Relaxed structures from a DFT study of these cases:
- tricarbonyl(1,3-cyclohexadiene)ruthenium adsorbed on amorphous HfO2 with 6.7 OH per nm²
- the reaction Ru(chd)(CO)3 → Ru(chd)(CO)2* + CO (Ru(chd)(CO)3 = tricarbonyl(1,3-cyclohexadiene)ruthenium) on amorphous HfO2 with 6.7 OH per nm²
- the reaction O-H* + Ru(chd)(CO)3 → O-Ru(CO)3(chd·H)* (Ru(chd)(CO)3 = tricarbonyl(1,3-cyclohexadiene)ruthenium) on amorphous HfO2 with 6.7 OH per nm²

They can include metastable forms and reference structures, such as a clean host or a free molecule. Learned potentials proposed many of the starting structures, and made any amorphous part.

A slab (C9H22Hf28O66Ru), relaxed in r2SCAN+rVV10 with the first 49 atoms held:
126
Lattice="11.0452 0 0 -0.3012 10.8186 0 0 0 35" pbc="T T F"
H 3.936 6.808 6
O 4.146 7.474 6.655
H 0.503 1.544 7.021
H 2.618 3.776 7.006
O 1.034 0.885 7.479
O 1.971 3.436 7.627
H 6.892 8.544 7.691
O 1.544 9.102 7.87
O 9.528 8.735 8.066
Hf 3.057 7.979 8.209
H 4.377 10.627 8.22
O 2.018 6.307 8.3
O 4.565 9.685 8.312
O 6.901 8.256 8.61
Hf -0.088 9.996 8.558
O 10.165 4.413 8.75
Hf 2.333 1.742 8.914
O 4.261 1.958 8.916
Hf 1.026 4.792 8.981
H 6.879 6.044 8.958
O 9.872 0.572 9.287
O 6.962 5.309 9.578
O 7.57 2.533 9.751
Hf 8.725 8.243 9.782
O 1.72 0.124 9.932
Hf 5.617 9.168 10.042
O 1.548 3.061 10.13
Hf 8.717 4.309 10.109
O 3.958 7.954 10.117
Hf 5.618 2.347 10.356
O 9.403 6.454 10.39
O 10.53 9.066 10.431
O 5.564 0.263 10.567
Hf 8.797 1.012 10.78
O 7.66 9.826 10.836
O 0.983 5.385 10.872
O 5.046 4.194 10.951
O 6.887 7.56 10.973
O 9.74 2.813 11.216
Hf 6.206 5.764 11.69
O 1.466 8.172 11.661
Hf 0.732 10.249 11.7
Hf -0.152 6.857 11.828
Hf 0.517 3.438 11.92
O 7.726 4.499 11.956
O 4.279 2.08 12.061
O 6.846 1.814 12.203
Hf 3.387 7.977 12.179
O 5.192 9.052 12.168
O 9.961 0.163 12.258
O 0.982 1.477 12.338
O 4.176 6.113 12.329
O 2.798 10.174 12.544
Hf 5.152 0.3 12.635
O 10.293 5.039 12.589
Hf 7.379 8.698 12.749
Hf 4.027 4.007 12.765
O 9.403 8.091 12.789
O 2.091 3.871 13.158
O 6.736 6.881 13.47
O 6.687 10.46 13.499
Hf 7.481 3.122 13.609
O 5.773 4.238 13.611
O 0.451 9.903 13.726
O 0.39 6.87 13.916
Hf 10.788 1.062 13.986
O -0.071 3.156 14.217
O 3.014 8.11 14.242
O 8.857 1.72 14.253
O 4.412 0.172 14.525
Hf 10.224 5.155 14.573
Hf 10.155 8.588 14.746
O 8.286 4.684 14.816
O 7.938 8.759 14.839
Hf 2.244 10.083 14.757
H 5.798 4.863 14.927
O 3.202 5.199 15.012
O 1.568 1.228 15.071
O 6.564 1.865 15.111
Hf 7.913 0.128 15.155
Hf 1.869 3.331 15.158
O 3.902 2.858 15.313
Hf 7.418 6.692 15.383
Hf 1.932 6.797 15.378
O 9.631 10.509 15.381
O 9.458 6.835 15.618
O 0.742 5.042 15.815
O 5.884 5.306 15.845
O 0.986 8.62 15.861
Hf 4.922 1.316 16.094
H 10.414 2.933 16.736
O 6.181 10.634 16.657
O 3.105 10.666 16.708
Hf 4.196 4.67 16.813
H 6.087 9.697 16.92
O 6.637 7.649 16.959
H 7.977 2.426 17.157
O 2.351 3.602 17.25
O 2.965 6.462 17.159
C 10.13 2.144 17.423
H 2.526 10.659 17.475
O 5.066 2.796 17.62
H 1.705 4.202 17.645
H 6.068 7.141 17.559
C 8.76 1.865 17.662
H -0.116 10.226 17.708
H 3.118 6.879 18.01
H 8.7 9.753 18.089
H 1.043 1.794 18.204
C 0.013 1.456 18.261
H 5.423 2.834 18.51
O 4.892 5.517 18.497
C 10.553 10.807 18.56
C 8.526 0.923 18.724
C 9.073 10.491 18.813
H 7.493 0.8 19.032
H 5.548 5.165 19.103
O 0.383 5.18 19.406
H 0.112 10.528 19.426
Ru 9.632 2.701 19.475
C 10.726 4.275 19.467
H 8.935 10.036 19.796
C 8.037 3.588 19.993
O 7.007 4.036 20.25
C 10.175 1.922 21.139
O 10.502 1.383 22.093

A slab (C9H22Hf28O66Ru), relaxed in r2SCAN+rVV10 with the first 49 atoms held:
126
Lattice="11.0452 0 0 -0.3012 10.8186 0 0 0 35" pbc="T T F"
H 3.936 6.808 6
O 4.146 7.474 6.655
H 0.503 1.544 7.021
H 2.618 3.776 7.006
O 1.034 0.885 7.479
O 1.971 3.436 7.627
H 6.892 8.544 7.691
O 1.544 9.102 7.87
O 9.528 8.735 8.066
Hf 3.057 7.979 8.209
H 4.377 10.627 8.22
O 2.018 6.307 8.3
O 4.565 9.685 8.312
O 6.901 8.256 8.61
Hf -0.088 9.996 8.558
O 10.165 4.413 8.75
Hf 2.333 1.742 8.914
O 4.261 1.958 8.916
Hf 1.026 4.792 8.981
H 6.879 6.044 8.958
O 9.872 0.572 9.287
O 6.962 5.309 9.578
O 7.57 2.533 9.751
Hf 8.725 8.243 9.782
O 1.72 0.124 9.932
Hf 5.617 9.168 10.042
O 1.548 3.061 10.13
Hf 8.717 4.309 10.109
O 3.958 7.954 10.117
Hf 5.618 2.347 10.356
O 9.403 6.454 10.39
O 10.53 9.066 10.431
O 5.564 0.263 10.567
Hf 8.797 1.012 10.78
O 7.66 9.826 10.836
O 0.983 5.385 10.872
O 5.046 4.194 10.951
O 6.887 7.56 10.973
O 9.74 2.813 11.216
Hf 6.206 5.764 11.69
O 1.466 8.172 11.661
Hf 0.732 10.249 11.7
Hf -0.152 6.857 11.828
Hf 0.517 3.438 11.92
O 7.726 4.499 11.956
O 4.279 2.08 12.061
O 6.846 1.814 12.203
Hf 3.387 7.977 12.179
O 5.192 9.052 12.168
O 9.959 0.163 12.26
O 0.984 1.474 12.333
O 4.175 6.114 12.331
O 2.799 10.178 12.549
Hf 5.151 0.3 12.634
O 10.291 5.045 12.591
Hf 7.38 8.697 12.746
Hf 4.028 4.002 12.772
O 9.402 8.093 12.789
O 2.092 3.879 13.161
O 6.735 6.885 13.468
O 6.69 10.46 13.492
Hf 7.484 3.128 13.607
O 5.777 4.245 13.61
O 0.453 9.901 13.725
O 0.388 6.873 13.918
Hf 10.789 1.065 13.983
O -0.067 3.158 14.184
O 3.015 8.11 14.242
O 8.859 1.724 14.253
O 4.434 0.147 14.532
Hf 10.225 5.147 14.577
Hf 10.157 8.589 14.737
O 8.281 4.7 14.805
O 7.938 8.761 14.845
Hf 2.249 10.087 14.756
H 5.794 4.869 14.923
O 3.205 5.207 15.021
Hf 7.91 0.138 15.142
O 1.573 1.22 15.061
O 6.57 1.87 15.1
Hf 1.853 3.321 15.16
O 3.894 2.858 15.272
Hf 7.421 6.686 15.377
Hf 1.93 6.798 15.374
O 9.631 10.514 15.379
O 9.462 6.838 15.621
O 0.749 5.047 15.811
O 5.878 5.313 15.842
O 0.99 8.624 15.862
Hf 4.922 1.341 16.08
O 3.106 10.698 16.714
O 6.219 10.686 16.696
Hf 4.186 4.679 16.808
H 6.097 9.752 16.947
O 10.411 2.392 16.985
O 6.657 7.63 16.979
O 2.362 3.575 17.24
O 2.951 6.464 17.174
H 8.744 9.237 17.416
H 2.496 10.803 17.449
O 5.051 2.818 17.596
H 1.676 4.121 17.64
H 6.077 7.108 17.555
C 10.038 1.674 17.804
H 0.107 9.747 17.897
H 3.158 6.925 17.99
H 5.575 2.813 18.402
C 9.109 9.4 18.421
O 4.915 5.552 18.487
C 10.479 9.663 18.746
H 5.591 5.155 19.038
Ru 9.532 0.606 19.295
H 7.136 9.406 19.335
C 8.204 9.476 19.502
C 7.991 1.683 19.608
O 7.066 2.349 19.784
H 0.271 7.989 19.771
C 0.021 9.034 19.992
H 0.963 9.528 20.24
C 10.782 1.388 20.502
C 8.79 9.791 20.765
C 10.084 9.117 21.172
O 0.493 1.799 21.257
H 9.851 8.115 21.55
H 8.106 10.021 21.576
H 10.528 9.662 22.007

A slab (C9H22Hf28O66Ru), relaxed in r2SCAN+rVV10 with the first 49 atoms held:
126
Lattice="11.0452 0 0 -0.3012 10.8186 0 0 0 35" pbc="T T F"
H 3.936 6.808 6
O 4.146 7.474 6.655
H 0.503 1.544 7.021
H 2.618 3.776 7.006
O 1.034 0.885 7.479
O 1.971 3.436 7.627
H 6.892 8.544 7.691
O 1.544 9.102 7.87
O 9.528 8.735 8.066
Hf 3.057 7.979 8.209
H 4.377 10.627 8.22
O 2.018 6.307 8.3
O 4.565 9.685 8.312
O 6.901 8.256 8.61
Hf -0.088 9.996 8.558
O 10.165 4.413 8.75
Hf 2.333 1.742 8.914
O 4.261 1.958 8.916
Hf 1.026 4.792 8.981
H 6.879 6.044 8.958
O 9.872 0.572 9.287
O 6.962 5.309 9.578
O 7.57 2.533 9.751
Hf 8.725 8.243 9.782
O 1.72 0.124 9.932
Hf 5.617 9.168 10.042
O 1.548 3.061 10.13
Hf 8.717 4.309 10.109
O 3.958 7.954 10.117
Hf 5.618 2.347 10.356
O 9.403 6.454 10.39
O 10.53 9.066 10.431
O 5.564 0.263 10.567
Hf 8.797 1.012 10.78
O 7.66 9.826 10.836
O 0.983 5.385 10.872
O 5.046 4.194 10.951
O 6.887 7.56 10.973
O 9.74 2.813 11.216
Hf 6.206 5.764 11.69
O 1.466 8.172 11.661
Hf 0.732 10.249 11.7
Hf -0.152 6.857 11.828
Hf 0.517 3.438 11.92
O 7.726 4.499 11.956
O 4.279 2.08 12.061
O 6.846 1.814 12.203
Hf 3.387 7.977 12.179
O 5.192 9.052 12.168
O 9.96 0.164 12.259
O 0.985 1.477 12.342
O 4.172 6.113 12.326
O 2.798 10.177 12.548
Hf 5.154 0.302 12.634
O 10.304 5.039 12.606
Hf 7.378 8.696 12.747
Hf 4.026 4.008 12.763
O 9.402 8.09 12.785
O 2.092 3.867 13.16
O 6.723 6.888 13.468
O 6.688 10.459 13.495
Hf 7.478 3.126 13.614
O 5.767 4.233 13.616
O 0.454 9.904 13.727
O 0.387 6.876 13.918
Hf 10.789 1.064 13.985
O -0.065 3.152 14.225
O 3.027 8.113 14.238
O 8.862 1.725 14.262
O 4.424 0.167 14.528
Hf 10.224 5.139 14.594
Hf 10.159 8.578 14.738
O 8.265 4.719 14.766
O 7.945 8.757 14.834
Hf 2.254 10.079 14.755
H 5.794 4.864 14.936
O 3.221 5.191 15.012
Hf 7.916 0.129 15.146
O 1.556 1.218 15.095
O 6.572 1.863 15.115
Hf 1.869 3.329 15.162
O 3.896 2.845 15.328
Hf 7.422 6.687 15.375
Hf 1.942 6.797 15.371
O 9.632 10.51 15.385
O 9.463 6.832 15.626
O 0.78 5.065 15.795
O 5.883 5.304 15.854
O 0.996 8.617 15.857
Hf 4.935 1.312 16.103
O 3.123 10.654 16.708
O 6.239 10.668 16.697
Hf 4.192 4.66 16.814
O 6.67 7.635 16.975
H 6.146 9.738 16.981
H 0.309 0.094 17.081
O 9.737 3.546 17.094
O 2.971 6.457 17.163
O 2.329 3.601 17.257
H 2.531 10.684 17.466
O 5.022 2.789 17.627
H 1.662 4.198 17.617
H 6.089 7.128 17.564
C 9.794 2.703 17.875
H 3.178 6.916 17.98
C 0.25 0.028 18.159
H 9.301 9.46 18.206
H 5.454 2.733 18.482
O 4.906 5.523 18.501
H 1.646 1.611 18.563
C 10.004 10.05 18.784
C 1.019 0.856 19.033
H 5.598 5.15 19.049
Ru 9.876 1.344 19.213
C 7.981 1.284 19.358
O 6.842 1.297 19.525
C 9.923 10.202 20.208
H 2.131 10.54 20.167
C 1.518 0.3 20.35
H 9.075 9.729 20.694
C 10.204 2.42 20.754
H 1.812 1.125 21.003
C 0.153 10.239 21.024
H 0.523 9.215 21.148
O 10.46 3.029 21.69
H -0.071 10.607 22.027

A slab (C9H22Hf28O66Ru), relaxed in r2SCAN+rVV10 with the first 49 atoms held:
126
Lattice="11.0452 0 0 -0.3012 10.8186 0 0 0 35" pbc="T T F"
H 3.936 6.808 6
O 4.146 7.474 6.655
H 0.503 1.544 7.021
H 2.618 3.776 7.006
O 1.034 0.885 7.479
O 1.971 3.436 7.627
H 6.892 8.544 7.691
O 1.544 9.102 7.87
O 9.528 8.735 8.066
Hf 3.057 7.979 8.209
H 4.377 10.627 8.22
O 2.018 6.307 8.3
O 4.565 9.685 8.312
O 6.901 8.256 8.61
Hf -0.088 9.996 8.558
O 10.165 4.413 8.75
Hf 2.333 1.742 8.914
O 4.261 1.958 8.916
Hf 1.026 4.792 8.981
H 6.879 6.044 8.958
O 9.872 0.572 9.287
O 6.962 5.309 9.578
O 7.57 2.533 9.751
Hf 8.725 8.243 9.782
O 1.72 0.124 9.932
Hf 5.617 9.168 10.042
O 1.548 3.061 10.13
Hf 8.717 4.309 10.109
O 3.958 7.954 10.117
Hf 5.618 2.347 10.356
O 9.403 6.454 10.39
O 10.53 9.066 10.431
O 5.564 0.263 10.567
Hf 8.797 1.012 10.78
O 7.66 9.826 10.836
O 0.983 5.385 10.872
O 5.046 4.194 10.951
O 6.887 7.56 10.973
O 9.74 2.813 11.216
Hf 6.206 5.764 11.69
O 1.466 8.172 11.661
Hf 0.732 10.249 11.7
Hf -0.152 6.857 11.828
Hf 0.517 3.438 11.92
O 7.726 4.499 11.956
O 4.279 2.08 12.061
O 6.846 1.814 12.203
Hf 3.387 7.977 12.179
O 5.192 9.052 12.168
O 9.982 0.155 12.241
O 0.991 1.483 12.345
O 4.172 6.113 12.327
Hf 5.167 0.303 12.638
O 10.3 5.036 12.598
O 2.798 10.171 12.55
Hf 4.023 4.006 12.761
O 9.405 8.089 12.792
Hf 7.379 8.702 12.753
O 2.086 3.868 13.169
O 6.734 6.887 13.472
O 6.687 10.457 13.511
Hf 7.478 3.124 13.608
O 5.766 4.245 13.607
O 0.455 9.901 13.728
O 0.392 6.869 13.92
Hf 10.792 1.061 13.979
O 8.856 1.705 14.185
O -0.077 3.151 14.244
O 3.018 8.107 14.245
O 4.414 0.17 14.523
Hf 10.225 5.148 14.583
Hf 10.158 8.587 14.747
O 8.283 4.691 14.811
O 7.948 8.764 14.846
Hf 2.25 10.08 14.753
H 5.795 4.87 14.923
O 3.202 5.194 15.02
O 1.563 1.224 15.089
O 6.553 1.866 15.08
Hf 7.929 0.15 15.165
Hf 1.862 3.327 15.171
O 3.896 2.857 15.335
Hf 7.422 6.694 15.38
Hf 1.932 6.798 15.38
O 9.644 10.515 15.385
O 9.461 6.833 15.624
O 0.746 5.049 15.826
O 5.883 5.308 15.845
O 0.99 8.615 15.866
Hf 4.935 1.311 16.089
O 3.12 10.659 16.706
O 6.201 10.651 16.681
Hf 4.196 4.66 16.806
H 6.096 9.712 16.927
O 8.677 1.711 16.987
O 6.645 7.639 16.968
O 2.979 6.458 17.165
O 2.341 3.612 17.265
H 0.319 0.022 17.47
H 2.523 10.68 17.459
O 5.051 2.786 17.626
H 1.686 4.236 17.604
H 6.063 7.128 17.551
C 9.173 2.076 17.96
H 3.157 6.897 18
H 9.121 10.018 18.406
H 5.491 2.808 18.478
O 4.91 5.504 18.507
H 1.569 1.824 18.644
C 0.122 10.746 18.553
H 0.949 10.041 18.721
H 5.605 5.146 19.062
C 0.785 1.268 19.154
O 0.222 5.158 19.19
C 9.881 10.182 19.174
C 10.76 4.148 19.381
Ru 9.962 2.417 19.63
H 10.064 9.201 19.627
C 9.638 0.297 20.234
C 8.405 3.139 20.472
H 8.658 0.037 20.624
C 0.668 1.465 20.566
O 7.416 3.545 20.893
H 1.361 2.069 21.139
C 10.535 0.939 21.15
H 10.292 1.115 22.191

A slab (C9H22Hf28O66Ru), relaxed in r2SCAN+rVV10 with the first 49 atoms held:
126
Lattice="11.0452 0 0 -0.3012 10.8186 0 0 0 35" pbc="T T F"
H 3.936 6.808 6
O 4.146 7.474 6.655
H 0.503 1.544 7.021
H 2.618 3.776 7.006
O 1.034 0.885 7.479
O 1.971 3.436 7.627
H 6.892 8.544 7.691
O 1.544 9.102 7.87
O 9.528 8.735 8.066
Hf 3.057 7.979 8.209
H 4.377 10.627 8.22
O 2.018 6.307 8.3
O 4.565 9.685 8.312
O 6.901 8.256 8.61
Hf -0.088 9.996 8.558
O 10.165 4.413 8.75
Hf 2.333 1.742 8.914
O 4.261 1.958 8.916
Hf 1.026 4.792 8.981
H 6.879 6.044 8.958
O 9.872 0.572 9.287
O 6.962 5.309 9.578
O 7.57 2.533 9.751
Hf 8.725 8.243 9.782
O 1.72 0.124 9.932
Hf 5.617 9.168 10.042
O 1.548 3.061 10.13
Hf 8.717 4.309 10.109
O 3.958 7.954 10.117
Hf 5.618 2.347 10.356
O 9.403 6.454 10.39
O 10.53 9.066 10.431
O 5.564 0.263 10.567
Hf 8.797 1.012 10.78
O 7.66 9.826 10.836
O 0.983 5.385 10.872
O 5.046 4.194 10.951
O 6.887 7.56 10.973
O 9.74 2.813 11.216
Hf 6.206 5.764 11.69
O 1.466 8.172 11.661
Hf 0.732 10.249 11.7
Hf -0.152 6.857 11.828
Hf 0.517 3.438 11.92
O 7.726 4.499 11.956
O 4.279 2.08 12.061
O 6.846 1.814 12.203
Hf 3.387 7.977 12.179
O 5.192 9.052 12.168
O 9.954 0.165 12.265
O 0.977 1.476 12.331
O 4.175 6.113 12.33
O 2.798 10.182 12.549
Hf 5.151 0.298 12.632
O 10.293 5.04 12.596
Hf 7.384 8.699 12.743
Hf 4.031 4 12.779
O 9.405 8.091 12.793
O 2.09 3.88 13.158
O 6.736 6.886 13.464
O 6.692 10.462 13.489
Hf 7.489 3.127 13.601
O 5.786 4.252 13.608
O 0.451 9.901 13.725
O 0.387 6.87 13.919
Hf 10.792 1.061 13.99
O -0.067 3.155 14.209
O 3.018 8.111 14.236
O 8.863 1.727 14.263
O 4.448 0.134 14.534
Hf 10.231 5.15 14.583
O 8.288 4.693 14.822
Hf 10.16 8.595 14.752
O 7.936 8.761 14.838
Hf 2.251 10.09 14.758
H 5.808 4.872 14.916
O 1.595 1.219 15.036
O 3.208 5.212 15.008
Hf 7.914 0.135 15.14
O 6.572 1.879 15.096
O 3.901 2.859 15.24
Hf 1.861 3.319 15.153
Hf 7.425 6.703 15.371
Hf 1.931 6.805 15.367
O 9.627 10.513 15.383
O 9.463 6.837 15.63
O 0.751 5.042 15.821
O 5.89 5.318 15.837
O 0.993 8.623 15.856
Hf 4.92 1.348 16.068
O 3.113 10.705 16.707
O 6.258 10.741 16.729
Hf 4.191 4.705 16.796
O 6.677 7.626 16.984
H 6.151 9.822 17.035
O 2.979 6.489 17.143
O 10.722 2.132 17.161
O 2.393 3.581 17.231
H 7.774 4.094 17.293
H 6.064 7.131 17.55
H 2.508 10.771 17.452
O 5.055 2.836 17.578
H 1.718 4.139 17.637
C 10.442 2.847 18.016
H 3.078 6.899 18.005
H 5.705 2.889 18.282
C 7.847 4.183 18.373
H 8.339 6.316 18.428
O 4.887 5.56 18.495
H 7.697 2.075 18.798
H 5.578 5.175 19.037
C 8.157 5.415 19.003
C 7.763 3.055 19.267
C 0.116 5.297 19.311
O 0.91 6.123 19.315
Ru 9.767 3.984 19.385
H 5.951 3.096 20.442
C 8.339 5.337 20.424
C 7.036 3.192 20.592
C 10.354 3.042 20.943
H 8.734 6.229 20.901
H 7.318 2.359 21.239
C 7.363 4.537 21.26
H 6.45 5.128 21.405
O 10.628 2.469 21.896
H 7.783 4.379 22.254

A slab (C9H22Hf28O66Ru), relaxed in r2SCAN+rVV10 with the first 49 atoms held:
126
Lattice="11.0452 0 0 -0.3012 10.8186 0 0 0 35" pbc="T T F"
H 3.936 6.808 6
O 4.146 7.474 6.655
H 0.503 1.544 7.021
H 2.618 3.776 7.006
O 1.034 0.885 7.479
O 1.971 3.436 7.627
H 6.892 8.544 7.691
O 1.544 9.102 7.87
O 9.528 8.735 8.066
Hf 3.057 7.979 8.209
H 4.377 10.627 8.22
O 2.018 6.307 8.3
O 4.565 9.685 8.312
O 6.901 8.256 8.61
Hf -0.088 9.996 8.558
O 10.165 4.413 8.75
Hf 2.333 1.742 8.914
O 4.261 1.958 8.916
Hf 1.026 4.792 8.981
H 6.879 6.044 8.958
O 9.872 0.572 9.287
O 6.962 5.309 9.578
O 7.57 2.533 9.751
Hf 8.725 8.243 9.782
O 1.72 0.124 9.932
Hf 5.617 9.168 10.042
O 1.548 3.061 10.13
Hf 8.717 4.309 10.109
O 3.958 7.954 10.117
Hf 5.618 2.347 10.356
O 9.403 6.454 10.39
O 10.53 9.066 10.431
O 5.564 0.263 10.567
Hf 8.797 1.012 10.78
O 7.66 9.826 10.836
O 0.983 5.385 10.872
O 5.046 4.194 10.951
O 6.887 7.56 10.973
O 9.74 2.813 11.216
Hf 6.206 5.764 11.69
O 1.466 8.172 11.661
Hf 0.732 10.249 11.7
Hf -0.152 6.857 11.828
Hf 0.517 3.438 11.92
O 7.726 4.499 11.956
O 4.279 2.08 12.061
O 6.846 1.814 12.203
Hf 3.387 7.977 12.179
O 5.192 9.052 12.168
O 9.974 0.159 12.248
O 0.988 1.481 12.346
O 4.173 6.113 12.328
O 2.797 10.168 12.547
Hf 5.172 0.305 12.636
O 10.299 5.036 12.596
Hf 4.023 4.005 12.759
O 9.401 8.089 12.787
Hf 7.376 8.705 12.753
O 2.087 3.87 13.165
O 6.73 6.888 13.471
O 6.687 10.46 13.518
Hf 7.477 3.122 13.616
O 5.764 4.238 13.611
O 0.453 9.9 13.727
O 0.388 6.869 13.918
Hf 10.791 1.06 13.986
O 8.857 1.71 14.216
O -0.075 3.152 14.237
O 3.014 8.108 14.245
O 4.404 0.194 14.511
Hf 10.22 5.148 14.581
Hf 10.15 8.585 14.739
Hf 2.254 10.081 14.745
O 8.277 4.695 14.803
O 7.946 8.762 14.842
H 5.79 4.862 14.93
O 3.196 5.195 15.021
O 1.563 1.224 15.093
O 6.558 1.866 15.097
Hf 7.928 0.147 15.178
Hf 1.86 3.331 15.166
O 3.892 2.858 15.342
Hf 7.414 6.692 15.378
Hf 1.927 6.799 15.38
O 9.645 10.509 15.388
O 9.455 6.833 15.622
O 0.74 5.052 15.824
O 5.875 5.303 15.849
O 0.98 8.612 15.868
Hf 4.934 1.306 16.094
O 3.143 10.617 16.689
O 6.187 10.639 16.676
Hf 4.184 4.657 16.808
H 6.082 9.7 16.924
O 6.625 7.646 16.954
O 8.715 1.612 17.162
O 2.959 6.453 17.173
O 2.327 3.604 17.262
H 6.041 7.139 17.538
H 2.566 10.605 17.458
O 5.03 2.781 17.631
H 1.659 4.198 17.624
H 0.147 9.845 17.746
H 1.332 1.373 17.796
H 3.175 6.913 17.988
C 9.297 1.299 18.112
H 5.469 2.794 18.483
O 4.905 5.514 18.499
C 1.227 0.851 18.741
C 0.382 10.343 18.681
H 5.639 5.183 19.018
H 3.25 0.853 19.449
Ru 10.248 0.816 19.668
C 2.264 1.197 19.789
H 2.344 2.283 19.862
C 0.049 9.778 19.937
H 10.573 8.831 20.005
C 8.652 0.214 20.547
C 10.447 2.537 20.472
O 10.637 3.564 20.941
C 1.915 0.565 21.145
C 0.311 10.614 21.07
O 7.407 10.677 21.09
H 2.409 10.7 21.467
H 1.838 1.33 21.919
H -0.084 10.273 22.021

A slab (C9H22Hf28O66Ru), relaxed in r2SCAN+rVV10 with the first 49 atoms held:
126
Lattice="11.0452 0 0 -0.3012 10.8186 0 0 0 35" pbc="T T F"
H 3.936 6.808 6
O 4.146 7.474 6.655
H 0.503 1.544 7.021
H 2.618 3.776 7.006
O 1.034 0.885 7.479
O 1.971 3.436 7.627
H 6.892 8.544 7.691
O 1.544 9.102 7.87
O 9.528 8.735 8.066
Hf 3.057 7.979 8.209
H 4.377 10.627 8.22
O 2.018 6.307 8.3
O 4.565 9.685 8.312
O 6.901 8.256 8.61
Hf -0.088 9.996 8.558
O 10.165 4.413 8.75
Hf 2.333 1.742 8.914
O 4.261 1.958 8.916
Hf 1.026 4.792 8.981
H 6.879 6.044 8.958
O 9.872 0.572 9.287
O 6.962 5.309 9.578
O 7.57 2.533 9.751
Hf 8.725 8.243 9.782
O 1.72 0.124 9.932
Hf 5.617 9.168 10.042
O 1.548 3.061 10.13
Hf 8.717 4.309 10.109
O 3.958 7.954 10.117
Hf 5.618 2.347 10.356
O 9.403 6.454 10.39
O 10.53 9.066 10.431
O 5.564 0.263 10.567
Hf 8.797 1.012 10.78
O 7.66 9.826 10.836
O 0.983 5.385 10.872
O 5.046 4.194 10.951
O 6.887 7.56 10.973
O 9.74 2.813 11.216
Hf 6.206 5.764 11.69
O 1.466 8.172 11.661
Hf 0.732 10.249 11.7
Hf -0.152 6.857 11.828
Hf 0.517 3.438 11.92
O 7.726 4.499 11.956
O 4.279 2.08 12.061
O 6.846 1.814 12.203
Hf 3.387 7.977 12.179
O 5.192 9.052 12.168
O 9.975 0.17 12.256
O 1.001 1.494 12.345
O 4.181 6.125 12.358
Hf 5.152 0.299 12.64
O 10.287 5.046 12.595
O 2.79 10.183 12.554
Hf 7.384 8.702 12.747
Hf 4.041 3.943 12.829
O 9.413 8.102 12.799
O 2.066 4.024 13.141
O 6.753 6.901 13.477
O 6.698 10.471 13.49
Hf 7.497 3.154 13.59
O 5.812 4.314 13.609
O 0.452 9.914 13.733
O 0.399 6.882 13.927
Hf 10.79 1.066 13.981
O -0.055 3.163 14.206
O 8.869 1.741 14.253
O 3.017 8.111 14.254
O 4.457 0.116 14.533
Hf 10.236 5.17 14.576
Hf 2.273 10.106 14.749
O 3.844 2.786 14.836
O 8.303 4.712 14.82
Hf 10.159 8.617 14.754
O 7.951 8.784 14.844
H 5.807 4.883 14.928
Hf 7.902 0.164 15.141
O 1.566 1.234 15.055
O 6.581 1.946 15.085
Hf 1.871 3.35 15.092
O 3.204 5.199 15.161
Hf 7.446 6.716 15.384
Hf 1.925 6.833 15.387
O 9.625 10.545 15.409
O 9.482 6.854 15.622
O 0.755 5.042 15.825
O 5.901 5.327 15.862
O 0.998 8.644 15.879
Hf 4.9 1.481 16.017
O 6.526 0.004 16.705
O 3.121 10.758 16.694
Hf 4.258 4.806 16.89
O 6.71 7.639 16.993
H 6.074 9.914 17.016
H 1.052 1.264 17.063
H 10.139 2.817 17.083
O 2.892 6.531 17.244
O 2.229 3.418 17.293
O 4.699 2.905 17.435
H 2.57 10.691 17.476
H 2.964 2.822 17.567
H 6.142 7.15 17.608
H 10.929 0.288 17.927
C 0.425 1.247 17.947
C 10.506 2.445 18.042
H 3.096 7.087 17.999
O -0.045 6.47 18.201
C 0.393 5.427 18.333
H 8.729 1.333 18.545
O 4.958 5.731 18.544
C 9.398 2.072 19.006
Ru 0.924 3.718 19.028
H 5.61 5.248 19.059
C 1.214 1.422 19.217
H 2.289 1.267 19.284
H 8.776 2.935 19.256
C 2.476 4.363 20.113
H 9.852 0.39 20.314
C 10.021 1.474 20.295
C 0.472 1.651 20.347
C 10.855 4.167 20.43
O 3.217 4.631 20.933
H 9.549 1.872 21.192
H 0.957 1.723 21.316
O 10.184 4.517 21.293
